Relaxed structures from a DFT study of F on O's site in amorphous In-Ga oxide (In:Ga = 1:5)

They can include metastable forms and reference structures, such as a clean host or a free molecule. Learned potentials proposed many of the starting structures, and made any amorphous part.

A periodic cell (FGa60In12O107, charge +1), relaxed in r2SCAN:
180
Lattice="12.9709 0 0 0 12.9709 0 0 0 12.9709" pbc="T T T"
O 8.418 0.276 0.035
O 5.838 1.747 0.056
Ga 0.126 3.225 0.107
O 7.519 8.228 0.127
O 5.851 10.958 0.074
O 9.193 10.684 0.223
Ga 6.558 12.817 0.165
O 12.85 6.223 0.321
Ga 11.885 7.797 0.333
Ga 4.014 1.199 0.411
O 6.224 5.227 0.359
O 2.441 7.587 0.364
O 12.816 9.399 0.351
Ga 4.767 6.362 0.452
Ga 9.127 1.946 0.586
O 0.056 11.914 0.602
O 1.63 4.133 0.725
O 10.252 5.396 0.652
O 2.907 12.79 0.715
Ga 1.197 0.356 0.829
O 8.016 3.343 1.022
In 5.959 3.359 1.472
O 12.015 3.605 1.53
Ga 4.999 10.99 1.708
O 5.47 12.797 1.804
O 3.808 2.341 1.918
Ga 11.874 5.493 1.881
O 5.002 7.381 2.036
Ga 0.043 10.504 1.953
Ga 9.595 10.723 2.008
O 0.775 1.709 2.076
O 11.303 7.469 2.096
O 9.954 1.794 2.242
In 8.918 4.828 2.157
In 7.029 8.302 2.234
Ga 2.122 3.087 2.253
In 2.754 8.226 2.323
F 4.708 4.856 2.455
O 3.497 10.192 2.459
Ga 11.828 2.131 2.636
O 8.313 6.728 2.745
O 11.305 10.715 2.678
O 8.934 9.222 2.807
O 6.29 10.199 2.805
O 0.896 9.049 2.861
O 0.36 6.023 3.03
O 8.724 12.073 2.972
O 1.037 11.734 3.061
O 6.305 2.369 3.251
O 11.572 0.404 3.4
O 10.638 5.21 3.43
In 4.888 0.928 3.529
Ga 9.852 7.673 3.489
Ga 12.769 7.725 3.6
Ga 9.716 0.524 3.732
Ga 4.837 6.372 3.716
O 3.034 6.759 3.736
Ga 2.583 11.079 3.829
O 1.966 3.842 3.941
Ga 7.296 11.272 3.91
O 7.799 4.512 3.98
Ga 0.164 12.919 4.184
O 12.061 2.82 4.359
O 3.568 12.512 4.368
Ga 1.59 5.689 4.474
O 6.287 7.469 4.483
O 11.314 8.426 4.467
O 1.318 1.219 4.71
Ga 7.308 2.921 4.65
O 6.353 12.673 4.691
O 8.757 1.701 4.84
Ga 7.613 6.137 4.846
In 11.046 10.45 4.764
Ga 11.277 4.377 4.908
O 3.933 2.094 5.074
Ga 0.791 2.933 5.237
O 5.062 5.204 5.152
O 9.165 7.105 5.226
O 0.76 7.236 5.213
O 7.817 10.268 5.357
O 2.191 10.323 5.478
O 12.47 11.821 5.54
O 9.827 12.344 5.528
Ga 3.874 3.823 5.562
O 12.969 4.759 5.681
Ga 2.882 0.677 5.751
O 2.577 5.146 6.123
O 6.708 2.307 6.335
In 6.653 8.809 6.313
Ga 8.069 0.973 6.403
Ga 5.739 12.145 6.36
O 10.328 4.257 6.525
Ga 1.408 8.282 6.529
O 5.198 10.377 6.46
O 7.772 5.526 6.625
O 10.275 9.881 6.594
O 3.249 8.172 6.652
O 12.953 9.441 6.784
Ga 3.489 9.996 6.837
O 1.574 2.622 6.942
Ga 9.564 6.113 6.86
Ga 8.754 10.973 6.905
Ga 0.853 11.14 6.876
Ga 11.15 12.673 6.865
O 1.742 12.768 6.885
O 4.334 0.114 7.039
In 4.197 6.324 6.976
O 11.319 6.809 7.021
O 11.703 1.484 7.059
Ga 12.867 5.835 7.198
O 7.389 12.436 7.222
Ga 11.376 8.621 7.325
O 4.396 3.813 7.419
Ga 10.492 2.751 7.614
O 5.859 7.396 7.596
O 9.029 1.57 7.864
Ga 5.881 2.878 7.931
O 0.929 7.182 8.004
O 7.773 9.755 7.956
In 0.619 1.058 8.106
O 2.184 10.331 8.096
O 12.533 12.025 8.076
In 2.321 4.079 8.248
O 9.897 11.968 8.219
O 0.14 4.661 8.604
In 7.166 6.106 8.585
O 9.149 6.756 8.626
O 7.137 3.963 8.802
Ga 3.958 0.24 8.858
O 3.318 5.864 8.853
O 5.24 1.595 9.16
O 11.15 8.853 9.166
Ga 8.89 0.269 9.346
O 2.329 0.865 9.409
O 10.334 3.167 9.434
Ga 2.038 6.992 9.488
In 11.523 10.921 9.466
Ga 7.693 10.097 9.715
O 4.018 11.555 9.674
Ga 8.497 3.232 9.824
O 12.902 1.778 9.93
Ga 2.413 10.479 9.978
Ga 10.125 7.538 10.084
O 2.618 8.536 10.236
O 7.781 1.607 10.306
O 2.255 3.619 10.292
Ga 12.659 5.197 10.309
O 8.323 11.699 10.392
O 0.633 10.815 10.505
O 10.302 0.447 10.604
O 10.959 5.899 10.606
O 6.628 6.49 10.604
O 6.089 9.713 10.558
Ga 11.277 2.058 10.742
O 8.564 8.704 10.654
Ga 1.69 1.866 10.827
Ga 5.976 1.698 10.909
O 1.129 6.201 10.928
O 5.561 3.623 11.066
O 8.532 4.46 11.225
Ga 4.989 11.119 11.295
Ga 3.731 3.832 11.4
O 5.716 12.871 11.419
Ga 6.523 8.14 11.487
O 11.052 11.049 11.455
O 12.242 3.889 11.558
Ga 6.796 4.939 11.602
O 3.301 10.395 11.825
Ga 9.505 12.103 11.843
O 3.385 2.052 11.87
Ga 10.32 4.617 11.98
Ga 3.252 8.582 11.967
O 10.576 8.066 12.063
Ga 12.771 10.808 12.119
O 10.27 2.629 12.267
O 4.887 7.83 12.291
O 0.682 1.574 12.417
O 3.518 5.357 12.433
Ga 9.071 8.985 12.466
Ga 1.659 5.903 12.781

A periodic cell (FGa60In12O107, charge +1), relaxed in HSE06:
180
Lattice="12.9709 0 0 0 12.9709 0 0 0 12.9709" pbc="T T T"
O 8.408 0.283 0.033
O 5.823 1.755 0.068
Ga 0.117 3.228 0.108
O 7.515 8.242 0.116
O 5.839 10.983 0.076
O 9.215 10.687 0.22
Ga 6.544 12.835 0.172
O 6.216 5.198 0.335
O 12.852 6.234 0.328
Ga 11.87 7.793 0.338
Ga 3.999 1.224 0.414
Ga 4.778 6.351 0.447
O 2.453 7.588 0.364
O 12.777 9.405 0.359
Ga 9.139 1.943 0.591
O 0.074 11.908 0.606
O 1.615 4.135 0.728
O 10.253 5.383 0.654
O 2.903 12.81 0.706
Ga 1.194 0.365 0.817
O 8.036 3.331 1.07
In 5.982 3.349 1.475
O 12.016 3.596 1.534
Ga 5.008 10.994 1.716
O 5.47 12.798 1.817
O 3.793 2.344 1.926
Ga 11.876 5.484 1.882
O 5.022 7.369 2.025
Ga 0.034 10.507 1.959
Ga 9.598 10.72 2.01
O 0.771 1.705 2.073
O 11.295 7.454 2.097
O 9.982 1.744 2.226
In 8.927 4.839 2.165
In 7.037 8.295 2.22
Ga 2.11 3.087 2.252
In 2.759 8.232 2.316
F 4.765 4.849 2.477
O 3.511 10.187 2.476
Ga 11.836 2.126 2.649
O 8.31 6.726 2.744
O 11.301 10.73 2.691
O 0.9 9.041 2.833
O 8.937 9.209 2.779
O 6.304 10.188 2.79
O 0.352 6.023 3.034
O 8.726 12.055 2.986
O 1.027 11.72 3.084
O 6.286 2.371 3.26
O 11.579 0.414 3.443
O 10.643 5.18 3.42
In 4.878 0.931 3.53
Ga 9.86 7.682 3.479
Ga 12.775 7.728 3.59
Ga 9.722 0.506 3.731
Ga 4.848 6.376 3.718
O 3.044 6.756 3.706
Ga 2.583 11.08 3.832
O 1.953 3.847 3.935
Ga 7.29 11.26 3.912
O 7.807 4.507 3.987
Ga 0.17 12.915 4.205
O 12.072 2.829 4.366
O 11.325 8.448 4.441
O 3.553 12.524 4.358
Ga 1.595 5.696 4.465
O 6.298 7.461 4.492
Ga 7.314 2.913 4.641
O 1.315 1.223 4.723
O 6.326 12.648 4.679
O 8.742 1.672 4.829
Ga 7.634 6.141 4.839
In 11.066 10.456 4.775
Ga 11.286 4.381 4.909
O 3.925 2.098 5.082
Ga 0.799 2.943 5.237
O 5.043 5.222 5.168
O 9.205 7.073 5.2
O 0.781 7.255 5.188
O 7.802 10.254 5.358
O 2.196 10.335 5.484
O 9.839 12.319 5.535
Ga 3.877 3.828 5.571
O 12.477 11.817 5.558
Ga 2.88 0.673 5.749
O 12.966 4.778 5.683
O 2.575 5.145 6.115
O 6.717 2.318 6.335
In 6.635 8.816 6.325
Ga 8.064 0.978 6.407
Ga 5.736 12.136 6.356
O 10.341 4.256 6.528
Ga 1.401 8.278 6.527
O 5.19 10.372 6.47
O 7.793 5.551 6.623
O 10.276 9.868 6.587
O 3.24 8.174 6.652
O 12.963 9.443 6.802
Ga 3.481 9.994 6.838
Ga 9.579 6.119 6.856
Ga 8.76 10.967 6.893
Ga 0.861 11.146 6.893
Ga 11.15 12.663 6.877
O 1.735 12.782 6.89
O 4.327 0.094 7.038
O 1.545 2.643 6.955
In 4.184 6.332 6.97
O 11.326 6.819 7.029
O 11.698 1.472 7.075
Ga 12.86 5.829 7.209
O 7.391 12.432 7.196
Ga 11.383 8.628 7.335
O 4.387 3.808 7.423
Ga 10.492 2.747 7.611
O 5.86 7.38 7.581
O 9.035 1.561 7.857
Ga 5.878 2.885 7.929
O 0.927 7.178 7.996
O 7.765 9.765 7.954
In 0.615 1.066 8.108
O 2.196 10.345 8.104
O 12.535 12.022 8.089
In 2.318 4.083 8.245
O 9.901 11.959 8.222
O 0.143 4.678 8.62
In 7.179 6.115 8.572
O 9.155 6.761 8.625
O 7.136 3.973 8.795
O 3.301 5.869 8.832
Ga 3.945 0.241 8.852
O 5.235 1.592 9.145
O 11.152 8.86 9.171
Ga 8.899 0.267 9.342
O 2.323 0.877 9.405
O 10.323 3.161 9.426
Ga 2.026 6.988 9.485
In 11.538 10.915 9.473
Ga 7.694 10.102 9.711
O 4.005 11.571 9.694
Ga 8.491 3.231 9.818
O 12.895 1.778 9.931
Ga 2.414 10.473 9.989
Ga 10.124 7.543 10.085
O 2.611 8.526 10.236
O 7.771 1.607 10.28
O 2.267 3.618 10.278
Ga 12.651 5.203 10.321
O 8.324 11.703 10.387
O 0.635 10.8 10.521
O 10.285 0.462 10.612
O 10.951 5.901 10.613
O 6.647 6.49 10.59
O 8.568 8.714 10.649
O 6.097 9.722 10.565
Ga 11.269 2.062 10.737
Ga 1.684 1.876 10.821
Ga 5.973 1.694 10.887
O 1.129 6.197 10.931
O 5.552 3.614 11.051
O 8.522 4.441 11.229
Ga 4.989 11.127 11.299
Ga 3.728 3.834 11.4
O 11.059 11.082 11.445
O 5.711 12.886 11.425
Ga 6.525 8.139 11.477
O 12.235 3.894 11.56
Ga 6.786 4.933 11.578
O 3.314 10.374 11.818
Ga 9.495 12.111 11.839
O 3.368 2.068 11.877
Ga 10.311 4.614 11.982
Ga 3.262 8.566 11.957
O 10.564 8.066 12.067
Ga 12.763 10.808 12.127
O 10.27 2.632 12.265
O 4.891 7.801 12.267
O 0.678 1.583 12.413
O 3.514 5.347 12.447
Ga 9.067 8.995 12.46
Ga 1.657 5.906 12.787

A periodic cell (FGa60In12O107, charge -1), relaxed in r2SCAN:
180
Lattice="12.9709 0 0 0 12.9709 0 0 0 12.9709" pbc="T T T"
Ga 0.102 3.183 0.033
O 8.406 0.293 0.07
O 5.8 10.962 0.096
O 7.52 8.238 0.151
Ga 6.515 12.819 0.154
O 6.05 5.32 0.321
O 12.856 6.227 0.256
Ga 11.923 7.814 0.304
O 9.217 10.683 0.273
Ga 4.08 1.443 0.422
Ga 4.541 6.378 0.41
O 2.42 7.609 0.356
O 12.838 9.42 0.359
O 1.614 4.105 0.505
Ga 8.962 2.042 0.554
O 0.228 11.907 0.649
O 10.254 5.402 0.659
O 3.042 0.018 0.839
Ga 1.294 0.42 0.835
O 7.856 3.416 1.091
O 12.034 3.632 1.472
F 3.411 5.421 1.662
Ga 11.928 5.512 1.835
Ga 5.059 10.977 1.771
O 3.906 2.585 1.914
O 5.642 12.745 1.919
O 0.822 1.81 2.012
O 5.005 7.447 2.015
Ga 0.129 10.477 1.978
Ga 2.177 3.284 2.128
In 5.852 3.946 2.057
O 11.369 7.467 2.067
Ga 9.648 10.668 2.054
O 9.95 1.901 2.159
In 8.978 4.759 2.196
In 7.025 8.231 2.282
In 2.904 8.134 2.377
O 3.529 10.193 2.479
Ga 11.882 2.17 2.587
O 8.358 6.668 2.75
O 11.373 10.676 2.712
O 8.987 9.162 2.832
O 6.357 10.17 2.847
O 1.003 9.015 2.851
O 0.476 6.027 2.955
O 8.807 12.039 3.033
O 1.031 11.709 3.145
O 11.554 0.431 3.319
O 6.381 2.363 3.36
O 10.722 5.248 3.413
In 4.98 0.914 3.547
Ga 9.902 7.589 3.483
Ga 12.849 7.695 3.546
Ga 9.69 0.636 3.555
Ga 4.983 6.114 3.579
Ga 2.617 11.071 3.84
O 1.946 3.867 3.868
O 3.226 6.77 3.923
Ga 7.334 11.263 3.949
O 8.029 4.444 4.13
Ga 0.107 12.921 4.193
O 12.058 2.825 4.324
Ga 1.714 5.697 4.43
O 11.383 8.325 4.45
O 3.611 12.508 4.36
O 6.346 7.429 4.497
O 1.298 1.212 4.655
O 8.852 1.681 4.829
Ga 7.393 2.885 4.764
In 11.135 10.32 4.791
O 6.438 12.669 4.779
Ga 11.278 4.377 4.909
Ga 7.65 6.109 4.863
O 3.924 2.079 5.035
Ga 0.817 2.949 5.165
O 9.224 7.056 5.228
O 0.824 7.208 5.178
O 5.143 5.154 5.281
O 7.831 10.239 5.389
O 2.195 10.325 5.491
O 12.36 11.856 5.547
Ga 3.978 3.766 5.65
Ga 2.87 0.672 5.709
O 0.002 4.759 5.653
O 9.646 12.374 5.776
O 2.612 5.072 6.113
In 6.65 8.783 6.305
Ga 8.209 0.783 6.359
O 6.798 2.188 6.394
Ga 5.763 12.148 6.437
O 10.333 4.25 6.528
Ga 1.419 8.3 6.482
O 5.202 10.378 6.482
O 10.281 9.835 6.593
O 7.784 5.559 6.667
O 3.243 8.211 6.708
O 12.932 9.445 6.693
O 1.694 12.772 6.816
O 1.557 2.602 6.888
Ga 9.574 6.115 6.887
In 4.202 6.368 6.891
Ga 3.487 10.033 6.87
Ga 8.762 10.936 6.95
Ga 0.826 11.146 6.874
Ga 11.098 12.662 6.945
O 4.298 0.088 7.039
O 11.688 1.47 7.062
O 11.327 6.813 7.058
Ga 12.881 5.841 7.155
Ga 11.402 8.617 7.381
O 7.37 12.394 7.357
O 4.387 3.648 7.485
Ga 10.462 2.734 7.612
O 5.846 7.409 7.618
O 9.065 1.492 7.864
Ga 5.932 2.788 7.959
O 0.919 7.208 7.96
O 7.791 9.707 7.991
In 0.61 1.065 8.074
O 2.139 10.355 8.093
O 12.532 12.006 8.089
In 2.306 4.08 8.176
O 9.917 11.895 8.336
O 0.103 4.657 8.556
In 7.15 6.114 8.612
O 9.147 6.775 8.647
O 7.153 3.952 8.775
O 3.301 5.87 8.769
Ga 3.961 0.218 8.868
O 5.257 1.529 9.19
O 11.185 8.866 9.208
Ga 8.863 0.251 9.378
O 2.301 0.789 9.405
O 10.295 3.19 9.422
Ga 2.037 6.991 9.451
In 11.518 10.95 9.54
O 4.022 11.508 9.634
Ga 7.694 10.091 9.745
O 12.869 1.764 9.895
Ga 8.467 3.249 9.86
Ga 2.397 10.491 9.969
Ga 10.112 7.556 10.105
O 2.211 3.576 10.185
O 2.586 8.546 10.221
O 7.777 1.608 10.312
Ga 12.605 5.183 10.258
O 0.623 10.834 10.519
O 8.346 11.677 10.452
O 10.287 0.471 10.633
O 10.918 5.896 10.617
O 6.606 6.497 10.62
O 6.095 9.692 10.583
Ga 11.243 2.091 10.727
O 8.594 8.716 10.675
Ga 1.668 1.851 10.785
O 1.04 6.234 10.841
Ga 5.973 1.658 10.952
O 5.535 3.612 10.994
O 8.461 4.489 11.248
Ga 3.704 3.871 11.266
Ga 4.983 11.098 11.293
O 5.802 12.773 11.325
O 12.192 3.845 11.495
Ga 6.479 8.119 11.543
O 11.094 11.128 11.541
Ga 6.702 4.928 11.644
O 3.347 2.115 11.842
O 3.253 10.438 11.807
Ga 9.505 12.137 11.9
Ga 10.258 4.638 11.983
O 3.441 5.506 12.038
Ga 3.197 8.621 11.967
O 10.588 8.094 12.073
O 10.169 2.676 12.247
Ga 12.82 10.857 12.16
O 4.832 7.897 12.31
O 0.655 1.513 12.367
Ga 9.065 8.992 12.491
Ga 1.665 5.913 12.685
O 5.876 1.677 12.945

A periodic cell (FGa60In12O107, charge -1), relaxed in HSE06:
180
Lattice="12.9709 0 0 0 12.9709 0 0 0 12.9709" pbc="T T T"
Ga 0.097 3.192 0.032
O 8.397 0.297 0.067
O 7.521 8.254 0.142
O 5.789 10.982 0.098
Ga 6.504 12.826 0.147
O 6.047 5.296 0.307
O 12.86 6.233 0.265
Ga 11.913 7.808 0.309
O 9.25 10.684 0.278
Ga 4.07 1.462 0.419
Ga 4.555 6.368 0.407
O 2.424 7.621 0.351
O 12.803 9.426 0.367
O 1.602 4.111 0.518
Ga 8.969 2.041 0.562
O 10.251 5.387 0.66
O 0.244 11.898 0.652
O 3.032 0.039 0.822
Ga 1.287 0.428 0.82
O 7.866 3.4 1.142
O 12.034 3.62 1.474
F 3.405 5.453 1.644
Ga 11.924 5.5 1.836
Ga 5.069 10.983 1.777
O 3.898 2.602 1.905
O 5.63 12.754 1.919
O 0.82 1.803 2.013
O 5.019 7.455 2.007
Ga 0.125 10.474 1.982
O 9.972 1.854 2.143
Ga 2.166 3.272 2.13
In 5.85 3.966 2.086
O 11.361 7.45 2.068
Ga 9.658 10.663 2.065
In 8.974 4.773 2.199
In 7.031 8.23 2.269
In 2.919 8.141 2.362
O 3.545 10.192 2.496
Ga 11.886 2.165 2.596
O 8.353 6.671 2.748
O 11.377 10.675 2.734
O 1.009 9.002 2.826
O 8.989 9.149 2.808
O 6.374 10.168 2.831
O 0.462 6.013 2.961
O 8.814 12.024 3.047
O 1.021 11.69 3.167
O 11.56 0.436 3.348
O 6.346 2.377 3.382
O 10.717 5.217 3.403
Ga 9.905 7.595 3.474
Ga 12.858 7.686 3.532
Ga 9.696 0.621 3.552
In 4.983 0.904 3.559
Ga 4.989 6.128 3.586
Ga 2.618 11.072 3.842
O 1.939 3.868 3.865
O 3.227 6.776 3.899
Ga 7.337 11.249 3.954
O 8.016 4.442 4.131
Ga 0.113 12.919 4.206
O 12.067 2.829 4.328
Ga 1.721 5.7 4.421
O 11.396 8.325 4.428
O 3.596 12.519 4.351
O 6.357 7.428 4.507
O 1.294 1.214 4.672
O 8.834 1.658 4.813
Ga 7.395 2.877 4.761
In 11.202 10.301 4.81
O 6.413 12.64 4.769
Ga 11.283 4.377 4.908
Ga 7.663 6.112 4.861
O 3.918 2.08 5.043
Ga 0.822 2.957 5.168
O 9.254 7.029 5.208
O 0.838 7.217 5.159
O 5.122 5.172 5.29
O 7.819 10.226 5.395
O 2.2 10.334 5.496
O 12.366 11.86 5.563
Ga 2.869 0.668 5.708
Ga 3.977 3.769 5.652
O 12.966 4.77 5.657
O 9.644 12.38 5.802
O 2.609 5.07 6.105
In 6.638 8.788 6.318
Ga 8.221 0.784 6.368
O 6.812 2.193 6.4
Ga 5.764 12.139 6.439
O 10.342 4.247 6.53
Ga 1.414 8.295 6.474
O 5.197 10.371 6.497
O 10.291 9.835 6.582
O 7.8 5.581 6.667
O 3.237 8.207 6.696
O 12.936 9.449 6.69
O 1.692 12.782 6.826
O 1.532 2.619 6.9
Ga 9.585 6.118 6.884
In 4.192 6.37 6.89
Ga 3.483 10.024 6.867
Ga 8.769 10.935 6.94
Ga 0.837 11.151 6.891
O 4.296 0.072 7.038
Ga 11.1 12.657 6.961
O 11.686 1.462 7.084
O 11.329 6.824 7.063
Ga 12.873 5.84 7.161
O 7.371 12.392 7.34
Ga 11.406 8.624 7.389
O 4.384 3.646 7.482
Ga 10.466 2.733 7.617
O 5.849 7.393 7.606
O 9.074 1.489 7.868
Ga 5.93 2.793 7.957
O 0.914 7.211 7.951
O 7.793 9.716 7.99
In 0.608 1.072 8.078
O 2.146 10.352 8.095
O 12.536 11.999 8.1
In 2.305 4.083 8.169
O 9.928 11.889 8.348
O 0.104 4.678 8.569
In 7.162 6.12 8.603
O 9.153 6.778 8.646
O 3.281 5.875 8.749
O 7.151 3.961 8.77
Ga 3.95 0.219 8.864
O 5.248 1.529 9.181
O 11.187 8.873 9.21
Ga 8.876 0.252 9.383
O 2.297 0.801 9.403
O 10.285 3.188 9.422
Ga 2.02 6.987 9.448
In 11.528 10.946 9.545
O 4.005 11.518 9.644
Ga 7.702 10.096 9.744
O 12.864 1.764 9.896
Ga 8.458 3.249 9.857
Ga 2.398 10.48 9.975
Ga 10.112 7.56 10.106
O 2.22 3.574 10.166
O 2.583 8.535 10.216
O 7.768 1.609 10.29
Ga 12.598 5.189 10.27
O 8.356 11.679 10.45
O 0.627 10.816 10.532
O 10.275 0.488 10.647
O 10.91 5.897 10.625
O 6.625 6.5 10.609
O 6.107 9.697 10.587
Ga 11.239 2.099 10.727
O 8.604 8.727 10.673
Ga 1.664 1.861 10.781
O 1.036 6.233 10.846
Ga 5.971 1.65 10.938
O 5.526 3.611 10.98
Ga 3.699 3.874 11.259
O 8.447 4.475 11.252
Ga 4.985 11.1 11.288
O 5.809 12.767 11.313
O 12.187 3.846 11.495
Ga 6.484 8.119 11.536
O 11.104 11.157 11.531
Ga 6.688 4.927 11.625
O 3.327 2.136 11.847
O 3.268 10.416 11.796
Ga 9.502 12.144 11.901
Ga 10.244 4.636 11.983
O 3.436 5.502 12.039
Ga 3.21 8.603 11.953
O 10.581 8.092 12.078
O 10.162 2.683 12.247
Ga 12.813 10.854 12.166
O 4.838 7.873 12.292
O 0.649 1.526 12.365
Ga 9.067 9.003 12.489
Ga 1.669 5.917 12.696
O 5.859 1.668 12.921
